Relaxed crystal structures

Y2GaSe (Cmcm), relaxed in r2SCAN:
{"group": "Cmcm", "cell": {"a": 4.238, "b": 22.294, "c": 4.04}, "sites": [["Y", "4c", 0, 0.0654, 0.25], ["Y", "4c", 0, 0.3224, 0.25], ["Ga", "4c", 0, 0.461, 0.25], ["Se", "4c", 0, 0.1926, 0.25]]}

Y2RhZn (P21/m), relaxed in r2SCAN:
{"group": "P2_1/m", "cell": {"a": 5.648, "b": 4.371, "c": 7.732, "beta": 111.1}, "sites": [["Y", "2e", 0.2127, 0.25, 0.4363], ["Y", "2e", 0.2287, 0.25, 0.9232], ["Rh", "2e", 0.6426, 0.25, 0.2836], ["Zn", "2e", 0.6523, 0.25, 0.7861]]}

Y2PdAl (P4/mmm), relaxed in r2SCAN:
{"group": "P4/mmm", "cell": {"a": 3.55, "c": 7.144}, "sites": [["Y", "2g", 0, 0, 0.2379], ["Pd", "1c", 0.5, 0.5, 0], ["Al", "1d", 0.5, 0.5, 0.5]]}

Y2HgTl (Fm-3m), relaxed in r2SCAN:
{"group": "Fm-3m", "cell": {"a": 7.483}, "sites": [["Y", "8c", 0.25, 0.25, 0.25], ["Hg", "4a", 0, 0, 0], ["Tl", "4b", 0.5, 0.5, 0.5]]}

Y2AgCd (P4/mmm), relaxed in r2SCAN:
{"group": "P4/mmm", "cell": {"a": 3.666, "c": 7.426}, "sites": [["Y", "2g", 0, 0, 0.2399], ["Ag", "1c", 0.5, 0.5, 0], ["Cd", "1d", 0.5, 0.5, 0.5]]}

TbY2Pd (Pnma), relaxed in r2SCAN:
{"group": "Pnma", "cell": {"a": 7.056, "b": 9.91, "c": 6.445}, "sites": [["Tb", "4c", 0.0306, 0.25, 0.139], ["Y", "8d", 0.1743, 0.0628, 0.6774], ["Pd", "4c", 0.3841, 0.25, 0.9432]]}

TbY2Ni (Pnma), relaxed in r2SCAN:
{"group": "Pnma", "cell": {"a": 6.858, "b": 9.775, "c": 6.329}, "sites": [["Tb", "4c", 0.0382, 0.25, 0.1454], ["Y", "8d", 0.1692, 0.068, 0.6812], ["Ni", "4c", 0.3834, 0.25, 0.9482]]}

Y2ThIr (Pnma), relaxed in r2SCAN:
{"group": "Pnma", "cell": {"a": 7.205, "b": 9.737, "c": 6.469}, "sites": [["Y", "8d", 0.1714, 0.0672, 0.1718], ["Th", "4c", 0.0441, 0.25, 0.6542], ["Ir", "4c", 0.3718, 0.25, 0.4567]]}
